Relaxed structures: Fm-3m Au(111) on C2/c Al2Ge2O7(110)

14 cells of Au(111) on 2 of Al2Ge2O7(110), with [11-2] along [001]; the film is strained by +0.2% and −3.7% in the plane and +2.3% along its normal. The learned potential PET-MAD placed the film on the substrate, for up to three pairs of terminations. DFT then relaxed up to 6 Å on each side of the interface, with the rest of the substrate held and the rest of the film rigid, and the same atoms of each slab alone.

The interface (Al32Au70Ge32O112), relaxed in r2SCAN+rVV10:
246
Lattice="2.2906 9.4292 0 -10.4957 0 0 0 0 46.08" pbc="T T F"
O -6.694 3.613 7.056
O -1.446 3.613 7.056
O -6.44 0.618 7.745
O -1.192 0.618 7.745
Ge -7.13 2.161 7.859
Ge -1.882 2.161 7.859
O -8.848 2.115 8.134
O -3.601 2.115 8.134
Al -6.128 4.577 8.41
Al -0.88 4.577 8.41
O -4.518 5.119 8.376
O 0.73 5.119 8.376
O -7.94 7.618 9.056
O -5.125 7.612 9.116
O -2.692 7.618 9.056
O 0.123 7.612 9.116
Al -3.949 8.983 9.154
Al 1.299 8.983 9.154
O -6.051 2.892 9.443
O -0.803 2.892 9.443
Ge -8.973 6.212 9.467
Ge -3.726 6.212 9.467
O -7.35 5.049 9.605
O -2.102 5.049 9.605
Ge -9.647 2.067 9.697
Ge -4.399 2.067 9.697
O -10.021 0.38 9.973
O -4.773 0.38 9.973
Al -6.51 8.327 10.017
Al -1.262 8.327 10.017
O -7.446 0.249 10.425
O -2.198 0.249 10.425
O -8.786 2.976 10.84
O -3.538 2.976 10.84
Al -7.179 3.669 10.893
Al -1.932 3.669 10.893
O -4.101 5.996 11.181
O 1.146 5.996 11.181
O -6.648 7.479 11.523
O -1.4 7.479 11.523
O -6.387 2.292 12.005
O -1.139 2.292 12.005
Ge -7.071 0.651 12.111
Ge -1.823 0.651 12.111
Ge -5.599 6.246 12.058
Ge -0.351 6.246 12.058
O -6.379 4.652 12.178
O -1.131 4.652 12.178
O -3.736 8.917 12.8
O 1.512 8.917 12.8
O -8.593 0.866 12.93
O -3.345 0.866 12.93
Al -5.682 3.299 13.357
Al -0.435 3.299 13.357
O -9.354 4.014 13.489
O -4.106 4.014 13.489
O -5.194 6.756 13.695
O 0.054 6.756 13.695
Al -3.667 7.802 14.129
Al 1.581 7.802 14.129
O -7.824 6.352 14.288
O -2.577 6.352 14.288
O -5.413 1.816 14.516
O -0.165 1.816 14.516
Ge -9.188 0.838 14.569
Ge -3.941 0.838 14.569
O -6.834 3.709 14.709
O -1.586 3.709 14.709
Ge -8.306 4.687 14.656
Ge -3.058 4.687 14.656
O -7.379 8.601 14.938
O -2.131 8.601 14.938
Al -6.289 7.152 15.096
Al -1.041 7.152 15.096
O -4.762 8.198 15.53
O 0.486 8.198 15.53
O -8.141 1.51 15.737
O -2.893 1.51 15.737
Al -6.564 2.226 15.868
Al -1.316 2.226 15.868
O -8.901 4.659 16.296
O -3.654 4.659 16.296
O -6.22 6.037 16.425
O -0.972 6.037 16.425
O -5.869 0.885 17.038
O -0.622 0.885 17.038
Ge -5.187 4.859 17.103
Ge 0.061 4.859 17.103
O -5.939 3.259 17.231
O -0.692 3.259 17.231
Ge -4.331 8.714 17.166
Ge 0.917 8.714 17.166
O -8.546 7.536 17.844
O -3.299 7.536 17.844
O -5.865 8.914 17.974
O -0.617 8.914 17.974
Al -5.245 1.917 18.401
Al 0.003 1.917 18.401
O -8.916 2.633 18.532
O -3.668 2.633 18.532
O -4.756 5.375 18.739
O 0.492 5.375 18.739
Al -8.477 6.421 19.173
Al -3.229 6.421 19.173
O -7.387 4.971 19.331
O -2.139 4.971 19.331
O -10.223 0.435 19.56
O -4.975 0.435 19.56
Ge -6.46 8.886 19.613
Ge -1.212 8.886 19.613
Ge -7.868 3.305 19.7
Ge -2.62 3.305 19.7
O -6.396 2.327 19.753
O -1.148 2.327 19.753
O -6.942 7.22 19.981
O -1.694 7.22 19.981
Al -5.851 5.771 20.14
Al -0.603 5.771 20.14
O -4.325 6.817 20.574
O 0.923 6.817 20.574
O -7.703 0.129 20.78
O -2.455 0.129 20.78
Al -6.126 0.845 20.912
Al -0.879 0.845 20.912
O -8.464 3.278 21.339
O -3.216 3.278 21.339
O -5.782 4.655 21.469
O -0.534 4.655 21.469
O -3.131 8.901 22.066
O 2.124 8.9 22.07
O -5.481 1.88 22.241
O -0.235 1.88 22.239
Ge -4.738 3.498 22.161
Ge 0.509 3.496 22.16
Ge -3.895 7.303 22.231
Ge 1.37 7.297 22.231
O -8.123 6.144 22.983
O -2.892 6.143 22.969
O -5.385 7.587 23.114
O -0.112 7.587 23.122
Al -10.007 0.539 23.362
Al -4.75 0.536 23.354
O -8.423 1.221 23.436
O -3.17 1.224 23.442
O -4.322 3.921 23.811
O 0.926 3.926 23.811
O -6.938 3.65 24.392
O -1.699 3.669 24.366
Al -8.097 5.093 24.411
Al -2.856 5.107 24.4
O -5.974 0.973 24.647
Ge -7.433 1.995 24.577
Ge -2.192 2.015 24.584
O -2.197 8.488 24.636
O -0.719 1.008 24.655
Ge -6 7.47 24.742
O -7.461 8.501 24.674
Ge -0.718 7.492 24.752
O -1.265 5.883 25.147
Al -0.111 4.452 25.246
O -6.511 5.854 25.154
Al -5.337 4.418 25.27
Al -3.499 8.999 25.737
O -9.17 5.345 25.768
O -3.914 5.344 25.764
Al 1.762 9.072 25.792
O -4.965 8.15 25.953
O 0.301 8.19 25.973
O -8.092 1.773 26.195
O -2.834 1.758 26.203
O -5.426 3.118 26.522
O -0.267 3.19 26.516
Ge -4.32 1.926 27.097
Ge -9.568 2.072 27.064
O -5.1 0.3 27.157
O -10.337 0.449 27.189
Au 0.747 5.483 28.926
Au -4.12 4.188 29.037
Au -2.123 6.13 29.049
Au -4.975 6.801 29.05
Au -1.257 3.514 29.1
Au -6.958 4.824 29.069
Au -0.173 8.108 29.142
Au -7.781 7.457 29.189
Au -8.069 0.04 29.273
Au -3.286 1.537 29.334
Au -6.148 2.163 29.34
Au -8.933 2.768 29.301
Au -2.977 8.782 29.258
Au -0.563 0.692 29.373
Au 0.273 3.843 31.609
Au -2.539 4.504 31.567
Au -5.364 5.173 31.564
Au -8.227 5.829 31.584
Au -0.55 6.499 31.566
Au -3.374 7.188 31.575
Au -6.209 7.842 31.628
Au 1.438 8.5 31.649
Au -1.369 9.212 31.62
Au -6.503 0.457 31.658
Au -9.343 1.12 31.668
Au -1.678 1.817 31.657
Au -4.535 2.511 31.7
Au -7.379 3.185 31.664
Au -2.086 0.158 34.024
Au -4.921 0.832 34.024
Au -7.756 1.505 34.024
Au -0.095 2.179 34.024
Au -2.931 2.852 34.024
Au -5.766 3.526 34.024
Au -8.601 4.199 34.024
Au -0.94 4.873 34.024
Au -3.776 5.546 34.024
Au -6.611 6.22 34.024
Au 1.05 6.893 34.024
Au -1.785 7.567 34.024
Au -4.62 8.24 34.024
Au -7.456 8.914 34.024
Au -0.478 0.61 36.456
Au -3.313 1.284 36.456
Au -6.149 1.957 36.456
Au -8.984 2.631 36.456
Au -1.323 3.304 36.456
Au -4.159 3.977 36.456
Au -6.994 4.651 36.456
Au 0.667 5.324 36.456
Au -2.168 5.998 36.456
Au -5.003 6.672 36.456
Au -7.839 7.345 36.456
Au -0.178 8.019 36.456
Au -3.013 8.692 36.456
Au -5.848 9.366 36.456
Au -6.533 0.377 38.951
Au -9.368 1.051 38.951
Au -1.708 1.724 38.951
Au -4.543 2.398 38.951
Au -7.378 3.071 38.951
Au 0.282 3.745 38.951
Au -2.553 4.418 38.951
Au -5.388 5.092 38.951
Au -8.223 5.765 38.951
Au -0.562 6.439 38.951
Au -3.398 7.112 38.951
Au -6.233 7.786 38.951
Au 1.428 8.459 38.951
Au -1.407 9.133 38.951

The strained slab of Fm-3m Au(111) alone (Au70), relaxed in r2SCAN+rVV10:
70
Lattice="2.2906 9.4292 0 -10.4957 0 0 0 0 23.04" pbc="T T F"
Au -8.079 0.067 6.683
Au -0.419 0.741 6.683
Au -3.254 1.414 6.683
Au -6.089 2.088 6.683
Au -8.924 2.761 6.683
Au -1.264 3.435 6.683
Au -4.099 4.108 6.683
Au -6.934 4.782 6.683
Au 0.726 5.455 6.683
Au -2.109 6.129 6.683
Au -4.944 6.802 6.683
Au -7.779 7.476 6.683
Au -0.118 8.149 6.683
Au -2.954 8.823 6.683
Au -6.489 0.477 9.131
Au -9.324 1.151 9.131
Au -1.664 1.825 9.131
Au -4.499 2.498 9.131
Au -7.334 3.171 9.131
Au 0.327 3.845 9.131
Au -2.509 4.519 9.131
Au -5.344 5.192 9.131
Au -8.179 5.865 9.131
Au -0.518 6.539 9.131
Au -3.353 7.213 9.131
Au -6.189 7.886 9.131
Au 1.472 8.56 9.131
Au -1.363 9.233 9.131
Au -2.053 0.22 11.522
Au -4.888 0.893 11.522
Au -7.723 1.567 11.522
Au -0.062 2.24 11.522
Au -2.898 2.914 11.522
Au -5.733 3.587 11.522
Au -8.568 4.261 11.522
Au -0.907 4.934 11.522
Au -3.743 5.608 11.522
Au -6.578 6.281 11.522
Au 1.083 6.955 11.522
Au -1.752 7.628 11.522
Au -4.587 8.302 11.522
Au -7.423 8.976 11.522
Au -0.445 0.672 13.954
Au -3.28 1.345 13.954
Au -6.116 2.019 13.954
Au -8.951 2.692 13.954
Au -1.29 3.366 13.954
Au -4.126 4.039 13.954
Au -6.961 4.713 13.954
Au 0.7 5.386 13.954
Au -2.135 6.06 13.954
Au -4.97 6.733 13.954
Au -7.806 7.407 13.954
Au -0.145 8.08 13.954
Au -2.98 8.754 13.954
Au -5.815 9.427 13.954
Au -6.5 0.439 16.45
Au -9.335 1.112 16.45
Au -1.675 1.786 16.45
Au -4.51 2.459 16.45
Au -7.345 3.133 16.45
Au 0.315 3.806 16.45
Au -2.52 4.48 16.45
Au -5.355 5.153 16.45
Au -8.19 5.827 16.45
Au -0.529 6.5 16.45
Au -3.365 7.174 16.45
Au -6.2 7.847 16.45
Au 1.461 8.521 16.45
Au -1.374 9.194 16.45
